Relaxed structures from a DFT study of an adlayer of atomic F on Mo(321)

They can include metastable forms and reference structures, such as a clean host or a free molecule. Learned potentials proposed many of the starting structures, and made any amorphous part.

A slab (F8Mo66), relaxed in rev-vdW-DF2 with the first 30 atoms held:
74
Lattice="9.9571 0 0 -1.9914 11.1768 0 0 0 25" pbc="T T F"
Mo 0 0 6
Mo 7.966 1.863 6
Mo 5.974 3.726 6
Mo 3.983 5.588 6
Mo 1.991 7.451 6
Mo 0 9.314 6
Mo 2.987 0.532 6.841
Mo 0.996 2.395 6.841
Mo 8.961 4.258 6.841
Mo 6.97 6.121 6.841
Mo 4.978 7.983 6.841
Mo 2.987 9.846 6.841
Mo 5.974 1.065 7.683
Mo 3.983 2.927 7.683
Mo 1.991 4.79 7.683
Mo 0 6.653 7.683
Mo 7.966 8.516 7.683
Mo 5.974 10.379 7.683
Mo 8.961 1.597 8.525
Mo 6.97 3.46 8.525
Mo 4.978 5.322 8.525
Mo 2.987 7.185 8.525
Mo 0.996 9.048 8.525
Mo -0.996 10.911 8.525
Mo 3.983 0.266 9.366
Mo 1.991 2.129 9.366
Mo 0 3.992 9.366
Mo 7.966 5.854 9.366
Mo 5.974 7.717 9.366
Mo 3.983 9.58 9.366
Mo 6.992 0.813 10.209
Mo 4.997 2.674 10.214
Mo 3.007 4.54 10.215
Mo 1.018 6.397 10.226
Mo -0.972 8.255 10.227
Mo 6.995 10.123 10.221
Mo 0.041 1.305 11.055
Mo 8.003 3.173 11.058
Mo 6.013 5.044 11.061
Mo 4.021 6.909 11.093
Mo 2.04 8.756 11.113
Mo 0.048 10.614 11.078
Mo 2.982 1.883 11.848
Mo 4.979 0.018 11.863
Mo 0.991 3.739 11.868
Mo -0.996 5.609 11.874
Mo 6.978 7.472 11.867
Mo 4.989 9.33 11.872
Mo 7.947 0.483 12.748
Mo 5.956 2.337 12.746
Mo 3.965 4.161 12.753
Mo 1.945 6 12.766
Mo -0.064 7.905 12.778
Mo 7.93 9.803 12.763
Mo 1.008 1.126 13.438
Mo 8.963 2.986 13.438
Mo 6.958 4.851 13.443
Mo 4.995 6.662 13.466
Mo 3.047 8.626 13.549
Mo 1.014 10.514 13.486
Mo 3.989 1.551 14.368
Mo 1.997 3.41 14.373
Mo -0.028 5.253 14.38
Mo 7.919 7.125 14.384
Mo 6.007 9.046 14.368
Mo 4.024 10.885 14.367
F 3.134 6.852 14.692
F 1.09 8.756 14.665
F 5.169 0.807 15.906
F 3.133 2.626 15.918
F 1.16 4.514 15.91
F -0.839 6.388 15.905
F 7.115 8.235 15.926
F 5.218 10.172 15.914

A slab (F12Mo66), relaxed in rev-vdW-DF2 with the first 30 atoms held:
78
Lattice="9.9571 0 0 -1.9914 11.1768 0 0 0 25" pbc="T T F"
Mo 0 0 6
Mo 7.966 1.863 6
Mo 5.974 3.726 6
Mo 3.983 5.588 6
Mo 1.991 7.451 6
Mo 0 9.314 6
Mo 2.987 0.532 6.841
Mo 0.996 2.395 6.841
Mo 8.961 4.258 6.841
Mo 6.97 6.121 6.841
Mo 4.978 7.983 6.841
Mo 2.987 9.846 6.841
Mo 5.974 1.065 7.683
Mo 3.983 2.927 7.683
Mo 1.991 4.79 7.683
Mo 0 6.653 7.683
Mo 7.966 8.516 7.683
Mo 5.974 10.379 7.683
Mo 8.961 1.597 8.525
Mo 6.97 3.46 8.525
Mo 4.978 5.322 8.525
Mo 2.987 7.185 8.525
Mo 0.996 9.048 8.525
Mo -0.996 10.911 8.525
Mo 3.983 0.266 9.366
Mo 1.991 2.129 9.366
Mo 0 3.992 9.366
Mo 7.966 5.854 9.366
Mo 5.974 7.717 9.366
Mo 3.983 9.58 9.366
Mo 6.994 0.814 10.212
Mo 5.002 2.677 10.212
Mo 3.011 4.539 10.212
Mo 1.019 6.402 10.212
Mo -0.972 8.265 10.212
Mo 6.994 10.127 10.212
Mo 0.047 1.304 11.095
Mo 8.012 3.168 11.094
Mo 6.021 5.03 11.095
Mo 4.03 6.893 11.095
Mo 2.038 8.756 11.094
Mo 0.047 10.619 11.095
Mo 4.995 0.017 11.849
Mo 3.003 1.879 11.848
Mo 1.012 3.741 11.848
Mo -0.979 5.605 11.849
Mo 6.986 7.467 11.848
Mo 4.995 9.33 11.848
Mo 7.936 0.402 12.743
Mo 5.943 2.264 12.743
Mo 3.951 4.127 12.743
Mo 1.962 5.99 12.743
Mo -0.031 7.853 12.743
Mo 7.934 9.716 12.743
Mo 1.023 1.168 13.524
Mo 8.989 3.031 13.525
Mo 6.997 4.894 13.525
Mo 5.006 6.757 13.524
Mo 3.014 8.619 13.525
Mo 1.023 10.483 13.525
Mo 3.981 1.517 14.373
Mo 1.989 3.379 14.373
Mo -0.002 5.243 14.373
Mo 7.964 7.105 14.373
Mo 5.972 8.968 14.373
Mo 3.981 10.831 14.373
F 9.045 1.249 14.653
F 7.052 3.112 14.651
F 5.062 4.974 14.651
F 3.071 6.837 14.653
F 1.078 8.7 14.651
F -0.912 10.563 14.65
F 5.182 0.807 15.903
F 3.188 2.667 15.903
F 1.2 4.531 15.902
F -0.792 6.395 15.903
F 7.171 8.256 15.903
F 5.183 10.12 15.902

A slab (F12Mo66), relaxed in rev-vdW-DF2 with the first 30 atoms held:
78
Lattice="9.9571 0 0 -1.9914 11.1768 0 0 0 25" pbc="T T F"
Mo 0 0 6
Mo 7.966 1.863 6
Mo 5.974 3.726 6
Mo 3.983 5.588 6
Mo 1.991 7.451 6
Mo 0 9.314 6
Mo 2.987 0.532 6.841
Mo 0.996 2.395 6.841
Mo 8.961 4.258 6.841
Mo 6.97 6.121 6.841
Mo 4.978 7.983 6.841
Mo 2.987 9.846 6.841
Mo 5.974 1.065 7.683
Mo 3.983 2.927 7.683
Mo 1.991 4.79 7.683
Mo 0 6.653 7.683
Mo 7.966 8.516 7.683
Mo 5.974 10.379 7.683
Mo 8.961 1.597 8.525
Mo 6.97 3.46 8.525
Mo 4.978 5.322 8.525
Mo 2.987 7.185 8.525
Mo 0.996 9.048 8.525
Mo -0.996 10.911 8.525
Mo 3.983 0.266 9.366
Mo 1.991 2.129 9.366
Mo 0 3.992 9.366
Mo 7.966 5.854 9.366
Mo 5.974 7.717 9.366
Mo 3.983 9.58 9.366
Mo 6.994 0.814 10.212
Mo 5.003 2.676 10.212
Mo 3.011 4.539 10.213
Mo 1.019 6.402 10.212
Mo -0.972 8.265 10.212
Mo 6.994 10.128 10.212
Mo 0.047 1.304 11.094
Mo 8.013 3.167 11.095
Mo 6.022 5.03 11.095
Mo 4.03 6.893 11.094
Mo 2.038 8.756 11.094
Mo 0.047 10.619 11.094
Mo 4.995 0.015 11.848
Mo 3.003 1.878 11.849
Mo 1.012 3.741 11.849
Mo -0.979 5.604 11.849
Mo 6.986 7.467 11.849
Mo 4.994 9.33 11.848
Mo 7.935 0.401 12.743
Mo 5.944 2.264 12.743
Mo 3.952 4.126 12.743
Mo 1.96 5.988 12.743
Mo -0.032 7.852 12.742
Mo 7.935 9.715 12.742
Mo 1.021 1.167 13.523
Mo 8.988 3.029 13.523
Mo 6.995 4.892 13.524
Mo 5.004 6.755 13.523
Mo 3.014 8.618 13.524
Mo 1.022 10.48 13.523
Mo 3.98 1.517 14.372
Mo 1.989 3.379 14.373
Mo -0.003 5.242 14.373
Mo 7.963 7.105 14.373
Mo 5.971 8.967 14.373
Mo 3.98 10.829 14.373
F 9.043 1.247 14.652
F 7.053 3.111 14.653
F 5.061 4.973 14.652
F 3.068 6.836 14.652
F 1.078 8.698 14.65
F -0.912 10.562 14.653
F 5.179 0.803 15.902
F 3.191 2.669 15.902
F 1.198 4.531 15.902
F -0.793 6.394 15.903
F 7.172 8.256 15.902
F 5.181 10.118 15.902

A slab (F12Mo66), relaxed in rev-vdW-DF2 with the first 30 atoms held:
78
Lattice="9.9571 0 0 -1.9914 11.1768 0 0 0 25" pbc="T T F"
Mo 0 0 6
Mo 7.966 1.863 6
Mo 5.974 3.726 6
Mo 3.983 5.588 6
Mo 1.991 7.451 6
Mo 0 9.314 6
Mo 2.987 0.532 6.841
Mo 0.996 2.395 6.841
Mo 8.961 4.258 6.841
Mo 6.97 6.121 6.841
Mo 4.978 7.983 6.841
Mo 2.987 9.846 6.841
Mo 5.974 1.065 7.683
Mo 3.983 2.927 7.683
Mo 1.991 4.79 7.683
Mo 0 6.653 7.683
Mo 7.966 8.516 7.683
Mo 5.974 10.379 7.683
Mo 8.961 1.597 8.525
Mo 6.97 3.46 8.525
Mo 4.978 5.322 8.525
Mo 2.987 7.185 8.525
Mo 0.996 9.048 8.525
Mo -0.996 10.911 8.525
Mo 3.983 0.266 9.366
Mo 1.991 2.129 9.366
Mo 0 3.992 9.366
Mo 7.966 5.854 9.366
Mo 5.974 7.717 9.366
Mo 3.983 9.58 9.366
Mo 6.994 0.813 10.212
Mo 5.003 2.676 10.212
Mo 3.011 4.539 10.212
Mo 1.02 6.402 10.212
Mo -0.972 8.265 10.212
Mo 6.994 10.128 10.212
Mo 0.048 1.304 11.095
Mo 8.014 3.167 11.095
Mo 6.022 5.03 11.095
Mo 4.031 6.893 11.095
Mo 2.039 8.755 11.095
Mo 0.048 10.618 11.095
Mo 4.995 0.015 11.849
Mo 3.004 1.878 11.849
Mo 1.013 3.741 11.849
Mo -0.979 5.604 11.849
Mo 6.987 7.466 11.849
Mo 4.996 9.329 11.849
Mo 7.935 0.401 12.743
Mo 5.944 2.264 12.742
Mo 3.952 4.127 12.743
Mo 1.961 5.99 12.743
Mo -0.03 7.853 12.743
Mo 7.935 9.715 12.743
Mo 1.022 1.166 13.524
Mo 8.988 3.029 13.524
Mo 6.996 4.892 13.524
Mo 5.005 6.755 13.524
Mo 3.014 8.617 13.524
Mo 1.022 10.481 13.524
Mo 3.981 1.517 14.372
Mo 1.989 3.38 14.372
Mo -0.002 5.242 14.372
Mo 7.963 7.105 14.372
Mo 5.972 8.968 14.372
Mo 3.981 10.831 14.372
F 9.045 1.248 14.653
F 7.053 3.11 14.653
F 5.062 4.973 14.653
F 3.071 6.836 14.653
F 1.08 8.699 14.654
F -0.913 10.561 14.653
F 5.182 0.807 15.901
F 3.19 2.668 15.901
F 1.199 4.531 15.901
F -0.793 6.394 15.901
F 7.172 8.256 15.901
F 5.182 10.12 15.901

A slab (F12Mo66), relaxed in rev-vdW-DF2 with the first 30 atoms held:
78
Lattice="9.9571 0 0 -1.9914 11.1768 0 0 0 25" pbc="T T F"
Mo 0 0 6
Mo 7.966 1.863 6
Mo 5.974 3.726 6
Mo 3.983 5.588 6
Mo 1.991 7.451 6
Mo 0 9.314 6
Mo 2.987 0.532 6.841
Mo 0.996 2.395 6.841
Mo 8.961 4.258 6.841
Mo 6.97 6.121 6.841
Mo 4.978 7.983 6.841
Mo 2.987 9.846 6.841
Mo 5.974 1.065 7.683
Mo 3.983 2.927 7.683
Mo 1.991 4.79 7.683
Mo 0 6.653 7.683
Mo 7.966 8.516 7.683
Mo 5.974 10.379 7.683
Mo 8.961 1.597 8.525
Mo 6.97 3.46 8.525
Mo 4.978 5.322 8.525
Mo 2.987 7.185 8.525
Mo 0.996 9.048 8.525
Mo -0.996 10.911 8.525
Mo 3.983 0.266 9.366
Mo 1.991 2.129 9.366
Mo 0 3.992 9.366
Mo 7.966 5.854 9.366
Mo 5.974 7.717 9.366
Mo 3.983 9.58 9.366
Mo 6.991 0.809 10.212
Mo 5.002 2.672 10.207
Mo 3.01 4.528 10.216
Mo 1.016 6.399 10.208
Mo -0.974 8.268 10.206
Mo 6.991 10.128 10.216
Mo 0.044 1.306 11.092
Mo 8.02 3.168 11.102
Mo 6.026 5.02 11.092
Mo 4.029 6.889 11.054
Mo 2.027 8.766 11.071
Mo 0.036 10.633 11.112
Mo -0.977 5.613 11.843
Mo 4.988 9.33 11.838
Mo 4.989 0.001 11.857
Mo 2.994 1.885 11.874
Mo 1.022 3.714 11.883
Mo 6.976 7.455 11.852
Mo 5.938 2.268 12.736
Mo 3.955 4.193 12.743
Mo 1.987 6.021 12.721
Mo -0.008 7.858 12.744
Mo 7.935 9.713 12.743
Mo 7.914 0.401 12.751
Mo 3.002 8.499 13.449
Mo 8.97 3.051 13.517
Mo 7.029 4.893 13.531
Mo 4.962 6.792 13.475
Mo 1.033 10.477 13.543
Mo 1.095 1.134 13.659
Mo 4.046 1.567 14.353
Mo 1.946 3.411 14.38
Mo 0.036 5.29 14.375
Mo 7.977 7.115 14.364
Mo 5.935 8.955 14.368
Mo 3.973 10.853 14.367
F 8.949 1.206 14.55
F 7.024 3.103 14.647
F 5.087 5.033 14.628
F -0.945 10.443 14.643
F 1.155 8.708 14.684
F 1.232 1.804 15.625
F 3.524 2.979 15.735
F 5.24 0.861 15.892
F 1.217 4.623 15.909
F -0.78 6.425 15.901
F 7.139 8.239 15.889
F 5.12 10.077 15.9

A slab (F18Mo66), relaxed in rev-vdW-DF2 with the first 30 atoms held:
84
Lattice="9.9571 0 0 -1.9914 11.1768 0 0 0 25" pbc="T T F"
Mo 0 0 6
Mo 7.966 1.863 6
Mo 5.974 3.726 6
Mo 3.983 5.588 6
Mo 1.991 7.451 6
Mo 0 9.314 6
Mo 2.987 0.532 6.841
Mo 0.996 2.395 6.841
Mo 8.961 4.258 6.841
Mo 6.97 6.121 6.841
Mo 4.978 7.983 6.841
Mo 2.987 9.846 6.841
Mo 5.974 1.065 7.683
Mo 3.983 2.927 7.683
Mo 1.991 4.79 7.683
Mo 0 6.653 7.683
Mo 7.966 8.516 7.683
Mo 5.974 10.379 7.683
Mo 8.961 1.597 8.525
Mo 6.97 3.46 8.525
Mo 4.978 5.322 8.525
Mo 2.987 7.185 8.525
Mo 0.996 9.048 8.525
Mo -0.996 10.911 8.525
Mo 3.983 0.266 9.366
Mo 1.991 2.129 9.366
Mo 0 3.992 9.366
Mo 7.966 5.854 9.366
Mo 5.974 7.717 9.366
Mo 3.983 9.58 9.366
Mo 6.977 0.801 10.218
Mo 4.985 2.663 10.218
Mo 2.994 4.526 10.218
Mo 1.002 6.389 10.218
Mo -0.989 8.252 10.219
Mo 6.976 10.114 10.218
Mo 0.05 1.311 11.034
Mo 8.016 3.174 11.034
Mo 6.024 5.036 11.035
Mo 4.033 6.899 11.034
Mo 2.042 8.763 11.034
Mo 0.05 10.625 11.034
Mo 4.979 0.002 11.955
Mo 2.987 1.864 11.955
Mo 0.996 3.727 11.955
Mo -0.996 5.59 11.954
Mo 6.969 7.453 11.955
Mo 4.979 9.315 11.955
Mo 7.96 0.535 12.726
Mo 5.968 2.4 12.727
Mo 3.976 4.261 12.726
Mo 1.984 6.125 12.726
Mo -0.005 7.987 12.724
Mo 7.959 9.85 12.727
Mo 1.005 1.068 13.446
Mo 8.971 2.93 13.445
Mo 6.979 4.793 13.445
Mo 4.987 6.656 13.445
Mo 2.997 8.519 13.444
Mo 1.005 10.382 13.446
Mo 4.094 1.778 14.492
Mo 2.102 3.641 14.492
Mo 0.11 5.503 14.491
Mo 8.078 7.365 14.491
Mo 6.086 9.23 14.492
Mo 4.093 11.091 14.492
F 7.713 1.22 14.794
F 5.723 3.082 14.796
F 3.73 4.947 14.794
F 1.74 6.808 14.795
F -0.25 8.67 14.794
F 7.715 10.534 14.796
F 2.502 0.415 15.082
F 0.511 2.278 15.083
F 8.476 4.139 15.082
F 6.486 6.003 15.082
F 4.495 7.866 15.082
F 2.503 9.728 15.082
F 5.173 0.904 16.035
F 3.182 2.768 16.035
F 1.19 4.63 16.035
F -0.802 6.493 16.035
F 7.165 8.355 16.034
F 5.173 10.218 16.035

A slab (F18Mo66), relaxed in rev-vdW-DF2 with the first 30 atoms held:
84
Lattice="9.9571 0 0 -1.9914 11.1768 0 0 0 25" pbc="T T F"
Mo 0 0 6
Mo 7.966 1.863 6
Mo 5.974 3.726 6
Mo 3.983 5.588 6
Mo 1.991 7.451 6
Mo 0 9.314 6
Mo 2.987 0.532 6.841
Mo 0.996 2.395 6.841
Mo 8.961 4.258 6.841
Mo 6.97 6.121 6.841
Mo 4.978 7.983 6.841
Mo 2.987 9.846 6.841
Mo 5.974 1.065 7.683
Mo 3.983 2.927 7.683
Mo 1.991 4.79 7.683
Mo 0 6.653 7.683
Mo 7.966 8.516 7.683
Mo 5.974 10.379 7.683
Mo 8.961 1.597 8.525
Mo 6.97 3.46 8.525
Mo 4.978 5.322 8.525
Mo 2.987 7.185 8.525
Mo 0.996 9.048 8.525
Mo -0.996 10.911 8.525
Mo 3.983 0.266 9.366
Mo 1.991 2.129 9.366
Mo 0 3.992 9.366
Mo 7.966 5.854 9.366
Mo 5.974 7.717 9.366
Mo 3.983 9.58 9.366
Mo 6.979 0.807 10.206
Mo 4.988 2.666 10.207
Mo 3 4.527 10.197
Mo 1.004 6.395 10.206
Mo -0.987 8.255 10.207
Mo 6.983 10.116 10.197
Mo 8.012 3.18 11.03
Mo 2.038 8.768 11.03
Mo 0.043 1.313 11.054
Mo 6.007 5.053 11.074
Mo 4.026 6.901 11.054
Mo 0.032 10.641 11.074
Mo 4.984 0.007 11.943
Mo 3.01 1.855 11.922
Mo 1.002 3.728 11.884
Mo -0.991 5.595 11.943
Mo 6.993 7.443 11.922
Mo 4.984 9.317 11.884
Mo 7.961 0.496 12.731
Mo 6.008 2.393 12.707
Mo 3.936 4.22 12.743
Mo 1.987 6.084 12.731
Mo 0.033 7.982 12.707
Mo 7.919 9.809 12.743
Mo 7.001 4.832 13.437
Mo 1.025 10.42 13.437
Mo 9.089 2.948 13.465
Mo 3.115 8.536 13.465
Mo 0.948 1.104 13.588
Mo 4.931 6.693 13.588
Mo 2.004 3.432 14.333
Mo 5.987 9.02 14.333
Mo 4.186 1.805 14.46
Mo 0.013 5.385 14.476
Mo 8.169 7.394 14.46
Mo 3.996 10.974 14.476
F 4.319 5.056 14.684
F -1.655 10.645 14.684
F 7.629 0.929 14.804
F 5.881 2.997 14.767
F 1.654 6.518 14.804
F -0.093 8.586 14.767
F 2.596 0.506 15.075
F 8.356 4.108 15.073
F 6.579 6.096 15.075
F 2.382 9.696 15.072
F -0.062 1.956 15.197
F 3.92 7.544 15.197
F 3.25 2.907 15.905
F 1.056 4.342 15.921
F 7.233 8.496 15.905
F 5.039 9.93 15.921
F 5.168 0.848 16.03
F -0.806 6.437 16.03

A slab (F18Mo66), relaxed in rev-vdW-DF2 with the first 30 atoms held:
84
Lattice="9.9571 0 0 -1.9914 11.1768 0 0 0 25" pbc="T T F"
Mo 0 0 6
Mo 7.966 1.863 6
Mo 5.974 3.726 6
Mo 3.983 5.588 6
Mo 1.991 7.451 6
Mo 0 9.314 6
Mo 2.987 0.532 6.841
Mo 0.996 2.395 6.841
Mo 8.961 4.258 6.841
Mo 6.97 6.121 6.841
Mo 4.978 7.983 6.841
Mo 2.987 9.846 6.841
Mo 5.974 1.065 7.683
Mo 3.983 2.927 7.683
Mo 1.991 4.79 7.683
Mo 0 6.653 7.683
Mo 7.966 8.516 7.683
Mo 5.974 10.379 7.683
Mo 8.961 1.597 8.525
Mo 6.97 3.46 8.525
Mo 4.978 5.322 8.525
Mo 2.987 7.185 8.525
Mo 0.996 9.048 8.525
Mo -0.996 10.911 8.525
Mo 3.983 0.266 9.366
Mo 1.991 2.129 9.366
Mo 0 3.992 9.366
Mo 7.966 5.854 9.366
Mo 5.974 7.717 9.366
Mo 3.983 9.58 9.366
Mo 6.984 0.804 10.192
Mo 4.987 2.667 10.202
Mo 2.992 4.532 10.215
Mo 0.999 6.397 10.226
Mo -0.989 8.252 10.213
Mo 6.989 10.123 10.19
Mo 0.068 1.308 11.049
Mo 2.037 8.763 11.049
Mo 8.005 3.197 11.062
Mo 5.993 5.065 11.077
Mo 4.016 6.91 11.051
Mo 0.062 10.625 11.061
Mo 5.004 0.015 11.931
Mo 2.999 1.875 11.939
Mo 0.99 3.73 11.942
Mo -0.995 5.578 11.928
Mo 6.985 7.436 11.866
Mo 4.991 9.324 11.875
Mo 7.991 0.529 12.705
Mo 5.984 2.37 12.678
Mo 3.944 4.219 12.694
Mo 1.956 6.118 12.717
Mo 7.95 9.809 12.747
Mo -0.035 7.987 12.765
Mo 8.991 2.959 13.436
Mo 1.001 1.044 13.506
Mo 3.138 8.585 13.463
Mo 1.025 10.395 13.471
Mo 6.878 4.83 13.573
Mo 5.032 6.745 13.597
Mo 7.975 7.194 14.312
Mo 6.008 9.063 14.309
Mo 4.172 1.793 14.463
Mo 1.965 3.546 14.492
Mo 0.055 5.46 14.465
Mo 4.15 11.096 14.458
F 5.845 3.131 14.726
F 3.521 4.888 14.694
F 0.293 8.867 14.692
F -1.704 10.665 14.707
F 7.825 1.112 14.789
F 1.631 6.675 14.773
F 2.647 0.472 15.11
F 8.405 4.12 15.091
F 2.582 9.823 15.071
F 0.481 2.192 15.17
F 5.95 5.711 15.226
F 3.915 7.526 15.163
F 7.173 8.314 15.826
F -0.865 6.543 15.928
F 5.207 10.06 15.911
F 5.313 0.977 16.003
F 3.215 2.789 15.979
F 1.067 4.537 16.04

A slab (F18Mo66), relaxed in rev-vdW-DF2 with the first 30 atoms held:
84
Lattice="9.9571 0 0 -1.9914 11.1768 0 0 0 25" pbc="T T F"
Mo 0 0 6
Mo 7.966 1.863 6
Mo 5.974 3.726 6
Mo 3.983 5.588 6
Mo 1.991 7.451 6
Mo 0 9.314 6
Mo 2.987 0.532 6.841
Mo 0.996 2.395 6.841
Mo 8.961 4.258 6.841
Mo 6.97 6.121 6.841
Mo 4.978 7.983 6.841
Mo 2.987 9.846 6.841
Mo 5.974 1.065 7.683
Mo 3.983 2.927 7.683
Mo 1.991 4.79 7.683
Mo 0 6.653 7.683
Mo 7.966 8.516 7.683
Mo 5.974 10.379 7.683
Mo 8.961 1.597 8.525
Mo 6.97 3.46 8.525
Mo 4.978 5.322 8.525
Mo 2.987 7.185 8.525
Mo 0.996 9.048 8.525
Mo -0.996 10.911 8.525
Mo 3.983 0.266 9.366
Mo 1.991 2.129 9.366
Mo 0 3.992 9.366
Mo 7.966 5.854 9.366
Mo 5.974 7.717 9.366
Mo 3.983 9.58 9.366
Mo 6.972 0.802 10.218
Mo 4.983 2.671 10.219
Mo 2.998 4.522 10.204
Mo 1.009 6.394 10.207
Mo -0.984 8.246 10.205
Mo 6.979 10.12 10.209
Mo 0.036 1.319 11.05
Mo 8.009 3.176 11.028
Mo 6.017 5.039 11.048
Mo 4.043 6.893 11.044
Mo 2.048 8.766 11.039
Mo 0.036 10.644 11.065
Mo 4.972 0.011 11.95
Mo 2.998 1.845 11.936
Mo 0.998 3.725 11.891
Mo -0.987 5.595 11.944
Mo 6.99 7.457 11.94
Mo 4.982 9.321 11.936
Mo 7.934 0.525 12.725
Mo 5.973 2.408 12.716
Mo 2.003 6.098 12.739
Mo 0.032 7.984 12.716
Mo 7.95 9.807 12.685
Mo 3.94 4.253 12.764
Mo 7.002 4.801 13.428
Mo 3.067 8.518 13.434
Mo 0.982 10.407 13.448
Mo 9.078 2.971 13.466
Mo 4.964 6.661 13.495
Mo 0.911 1.088 13.58
Mo 1.977 3.437 14.335
Mo 4.119 1.791 14.459
Mo 0.069 5.453 14.476
Mo 8.172 7.398 14.48
Mo 6.069 9.207 14.472
Mo 3.993 11.025 14.501
F 4.266 5.14 14.715
F 7.757 10.545 14.728
F 7.54 1.127 14.764
F 5.776 3.024 14.786
F 1.755 6.599 14.826
F -0.135 8.691 14.778
F 6.606 6.078 15.05
F 2.473 0.451 15.089
F 8.399 4.163 15.07
F 4.516 7.863 15.143
F 2.46 9.655 15.092
F -0.051 1.945 15.202
F 3.19 2.871 15.917
F 1.083 4.394 15.923
F 5.093 0.854 16.044
F -0.744 6.493 16.039
F 7.236 8.415 15.996
F 5.143 10.179 16.018

A slab (F19Mo66), relaxed in rev-vdW-DF2 with the first 30 atoms held:
85
Lattice="9.9571 0 0 -1.9914 11.1768 0 0 0 25" pbc="T T F"
Mo 0 0 6
Mo 7.966 1.863 6
Mo 5.974 3.726 6
Mo 3.983 5.588 6
Mo 1.991 7.451 6
Mo 0 9.314 6
Mo 2.987 0.532 6.841
Mo 0.996 2.395 6.841
Mo 8.961 4.258 6.841
Mo 6.97 6.121 6.841
Mo 4.978 7.983 6.841
Mo 2.987 9.846 6.841
Mo 5.974 1.065 7.683
Mo 3.983 2.927 7.683
Mo 1.991 4.79 7.683
Mo 0 6.653 7.683
Mo 7.966 8.516 7.683
Mo 5.974 10.379 7.683
Mo 8.961 1.597 8.525
Mo 6.97 3.46 8.525
Mo 4.978 5.322 8.525
Mo 2.987 7.185 8.525
Mo 0.996 9.048 8.525
Mo -0.996 10.911 8.525
Mo 3.983 0.266 9.366
Mo 1.991 2.129 9.366
Mo 0 3.992 9.366
Mo 7.966 5.854 9.366
Mo 5.974 7.717 9.366
Mo 3.983 9.58 9.366
Mo 6.985 0.812 10.189
Mo 4.994 2.685 10.165
Mo 2.998 4.532 10.183
Mo 1.019 6.387 10.219
Mo -0.974 8.242 10.201
Mo 6.989 10.125 10.208
Mo 0.045 1.311 11.072
Mo 8.018 3.175 11.062
Mo 6.013 5.052 11.076
Mo 4.026 6.915 11.097
Mo 2.036 8.763 11.113
Mo 0.051 10.607 11.057
Mo 5.004 0.025 11.821
Mo 2.997 1.873 11.852
Mo 0.99 3.724 11.947
Mo -0.997 5.593 11.939
Mo 7.002 7.483 11.902
Mo 5.024 9.32 11.902
Mo 7.924 0.51 12.722
Mo 5.946 2.348 12.716
Mo 3.982 4.211 12.678
Mo 1.92 6.005 12.702
Mo 7.995 9.813 12.688
Mo -0.039 7.951 12.759
Mo 1.167 1.098 13.478
Mo 6.959 4.8 13.455
Mo 3.079 8.664 13.505
Mo 8.948 2.927 13.575
Mo 5.158 6.79 13.603
Mo 1.115 10.475 13.566
Mo 4.006 1.586 14.305
Mo 4.042 10.942 14.321
Mo 2.108 3.579 14.443
F 3.134 6.734 14.354
F 0.936 6.896 14.426
Mo 6.061 9.245 14.499
F 6.372 3.169 14.644
Mo -0.206 5.223 14.571
Mo 7.817 7.129 14.57
F 8.284 1.32 14.665
F -0.687 8.546 14.7
F 7.668 10.436 14.705
F 3.894 4.55 14.766
F 0.612 2.257 15.118
F 1.867 9.259 15.125
F 1.979 0.01 15.154
F 6.327 5.787 15.242
F 4.751 7.944 15.342
F 8.713 3.791 15.504
F 5.183 0.863 15.822
F 3.137 2.511 15.909
F 1.304 4.74 15.94
F 5.208 10.411 15.944
F -1.038 6.309 16.101
F 7.089 8.3 16.061

A slab (F19Mo66), relaxed in rev-vdW-DF2 with the first 30 atoms held:
85
Lattice="9.9571 0 0 -1.9914 11.1768 0 0 0 25" pbc="T T F"
Mo 0 0 6
Mo 7.966 1.863 6
Mo 5.974 3.726 6
Mo 3.983 5.588 6
Mo 1.991 7.451 6
Mo 0 9.314 6
Mo 2.987 0.532 6.841
Mo 0.996 2.395 6.841
Mo 8.961 4.258 6.841
Mo 6.97 6.121 6.841
Mo 4.978 7.983 6.841
Mo 2.987 9.846 6.841
Mo 5.974 1.065 7.683
Mo 3.983 2.927 7.683
Mo 1.991 4.79 7.683
Mo 0 6.653 7.683
Mo 7.966 8.516 7.683
Mo 5.974 10.379 7.683
Mo 8.961 1.597 8.525
Mo 6.97 3.46 8.525
Mo 4.978 5.322 8.525
Mo 2.987 7.185 8.525
Mo 0.996 9.048 8.525
Mo -0.996 10.911 8.525
Mo 3.983 0.266 9.366
Mo 1.991 2.129 9.366
Mo 0 3.992 9.366
Mo 7.966 5.854 9.366
Mo 5.974 7.717 9.366
Mo 3.983 9.58 9.366
Mo 6.978 0.797 10.197
Mo 4.982 2.682 10.195
Mo 2.992 4.524 10.207
Mo 1.008 6.384 10.235
Mo -0.963 8.244 10.204
Mo 6.996 10.119 10.182
Mo 0.047 1.316 11.04
Mo 7.986 3.193 11.057
Mo 5.999 5.056 11.089
Mo 4.027 6.889 11.08
Mo 2.06 8.749 11.056
Mo 0.071 10.624 11.054
Mo 4.996 0.044 11.887
Mo 2.979 1.869 11.929
Mo 0.971 3.723 11.948
Mo -0.987 5.581 11.928
Mo 7.002 7.465 11.875
Mo 5.01 9.322 11.929
Mo 7.948 0.509 12.661
Mo 5.935 2.358 12.697
Mo 3.923 4.212 12.706
Mo 1.936 6.043 12.743
Mo 8.004 9.805 12.671
Mo -0.003 8.015 12.794
Mo 3.086 8.62 13.353
Mo 0.97 1.072 13.459
Mo 8.878 2.859 13.492
Mo 1.047 10.404 13.471
Mo 6.937 4.841 13.574
Mo 5.263 6.769 13.687
Mo 7.95 7.26 14.35
F 3.21 6.85 14.397
Mo 4.031 1.687 14.476
Mo 1.961 3.536 14.47
Mo -0.306 5.185 14.506
F 0.958 6.771 14.505
Mo 6.14 9.301 14.523
Mo 4.14 11.039 14.517
F 7.739 1.269 14.721
F 5.665 2.952 14.749
F 0.157 9.014 14.732
F 7.799 10.623 14.693
F 3.636 4.625 14.759
F 2.464 0.381 15.103
F 0.409 2.192 15.139
F 8.232 3.846 15.245
F 2.734 9.642 15.167
F 5.918 5.499 15.25
F 4.999 7.921 15.421
F 7.43 8.454 15.908
F 5.151 0.861 16.019
F 3.047 2.636 16.008
F 1.073 4.617 15.973
F -1.109 6.333 15.977
F 5.34 10.379 16.072
